Relaxed structures: Pd(111) on CaMoO4(001) (scheelite structure)

The metal film is strained to fit the substrate, and the learned potential PET-MAD placed it. DFT then relaxed the substrate's upper half and the film's two nearest planes, with the rest of the film rigid.

The substrate's slab alone (16 Ca, 16 Mo and 64 O atoms), relaxed in r2SCAN+rVV10:
96
Lattice="10.404 0 0 0 10.404 0 0 0 30.0217" pbc="T T F"
O 4.338 1.443 5.5
O 9.54 1.443 5.5
O 0.867 3.76 5.501
O 6.069 3.76 5.501
O 4.338 6.645 5.5
O 9.54 6.645 5.5
O 0.867 8.961 5.501
O 6.069 8.961 5.501
Ca 2.603 0 6.517
Ca 7.804 0 6.517
Mo 0.002 2.601 6.484
Mo 5.204 2.601 6.484
Ca 2.603 5.202 6.517
Ca 7.804 5.202 6.517
Mo 0.002 7.803 6.484
Mo 5.204 7.803 6.484
O 1.293 1.712 7.385
O 6.495 1.712 7.385
O 3.912 3.489 7.385
O 9.114 3.489 7.385
O 1.293 6.915 7.385
O 6.495 6.915 7.385
O 3.912 8.691 7.385
O 9.114 8.691 7.385
O 3.952 0.84 8.303
O 9.154 0.84 8.303
O 1.252 4.361 8.304
O 6.454 4.361 8.304
O 3.952 6.042 8.303
O 9.154 6.042 8.303
O 1.252 9.563 8.304
O 6.454 9.563 8.304
Ca 2.602 2.601 9.239
Ca 7.804 2.601 9.239
Ca 2.602 7.803 9.239
Ca 7.804 7.803 9.239
Mo 0.001 0 9.254
Mo 5.203 0 9.254
Mo 0.001 5.202 9.254
Mo 5.203 5.202 9.254
O 0.794 1.262 10.218
O 5.996 1.262 10.218
O 4.408 3.94 10.218
O 9.61 3.94 10.218
O 0.794 6.464 10.218
O 5.996 6.464 10.218
O 4.408 9.142 10.218
O 9.61 9.142 10.218
O 3.402 1.24 11.126
O 8.604 1.24 11.126
O 1.799 3.962 11.125
O 7.001 3.962 11.125
O 3.402 6.443 11.126
O 8.604 6.443 11.126
O 1.799 9.164 11.125
O 7.001 9.164 11.125
Mo 2.602 0 12.104
Mo 7.803 0 12.104
Ca 0.001 2.601 12.098
Ca 5.203 2.601 12.098
Mo 2.602 5.202 12.104
Mo 7.803 5.202 12.104
Ca 0.001 7.803 12.098
Ca 5.203 7.803 12.098
O 1.35 0.854 13.045
O 6.552 0.854 13.045
O 3.854 4.347 13.044
O 9.056 4.347 13.044
O 1.35 6.056 13.045
O 6.552 6.056 13.045
O 3.854 9.549 13.044
O 9.056 9.549 13.044
O 3.889 1.703 13.953
O 9.091 1.703 13.953
O 1.316 3.499 13.951
O 6.518 3.499 13.951
O 3.889 6.905 13.953
O 9.091 6.905 13.953
O 1.316 8.701 13.951
O 6.518 8.701 13.951
Ca 0.001 0 14.825
Ca 5.203 0 14.825
Ca 0.001 5.202 14.825
Ca 5.203 5.202 14.825
Mo 2.602 2.601 14.852
Mo 7.804 2.601 14.852
Mo 2.602 7.803 14.852
Mo 7.804 7.803 14.852
O 1.731 1.451 15.838
O 6.933 1.451 15.838
O 3.472 3.753 15.838
O 8.674 3.753 15.838
O 1.731 6.653 15.838
O 6.933 6.653 15.838
O 3.472 8.955 15.838
O 8.674 8.955 15.838

The strained film alone (60 Pd atoms), relaxed in r2SCAN+rVV10:
60
Lattice="10.404 0 0 0 10.404 0 0 0 30.0217" pbc="T T F"
Pd 1.658 0.395 18.334
Pd 4.432 1.088 18.334
Pd 7.207 1.782 18.334
Pd 9.981 2.475 18.334
Pd 2.352 3.169 18.334
Pd 5.126 3.863 18.334
Pd 7.901 4.556 18.334
Pd 0.271 5.25 18.334
Pd 3.045 5.943 18.334
Pd 5.82 6.637 18.334
Pd 8.594 7.331 18.334
Pd 0.965 8.024 18.334
Pd 3.739 8.718 18.334
Pd 6.513 9.411 18.334
Pd 9.288 10.105 18.334
Pd 6.007 0.582 20.483
Pd 8.782 1.275 20.483
Pd 1.152 1.969 20.483
Pd 3.926 2.663 20.483
Pd 6.701 3.356 20.483
Pd 9.475 4.05 20.483
Pd 1.845 4.743 20.483
Pd 4.62 5.437 20.483
Pd 7.394 6.13 20.483
Pd 10.169 6.824 20.483
Pd 2.539 7.518 20.483
Pd 5.314 8.211 20.483
Pd 8.088 8.905 20.483
Pd 0.458 9.598 20.483
Pd 3.233 10.292 20.483
Pd 7.593 0.085 22.6
Pd 10.368 0.778 22.6
Pd 2.738 1.472 22.6
Pd 5.513 2.165 22.6
Pd 8.287 2.859 22.6
Pd 0.657 3.553 22.6
Pd 3.432 4.246 22.6
Pd 6.206 4.94 22.6
Pd 8.981 5.633 22.6
Pd 1.351 6.327 22.6
Pd 4.125 7.021 22.6
Pd 6.9 7.714 22.6
Pd 9.674 8.408 22.6
Pd 2.045 9.101 22.6
Pd 4.819 9.795 22.6
Pd 1.582 0.316 24.847
Pd 4.357 1.009 24.847
Pd 7.131 1.703 24.847
Pd 9.905 2.397 24.847
Pd 2.276 3.09 24.847
Pd 5.05 3.784 24.847
Pd 7.825 4.477 24.847
Pd 0.195 5.171 24.847
Pd 2.969 5.865 24.847
Pd 5.744 6.558 24.847
Pd 8.518 7.252 24.847
Pd 0.888 7.945 24.847
Pd 3.663 8.639 24.847
Pd 6.437 9.332 24.847
Pd 9.212 10.026 24.847
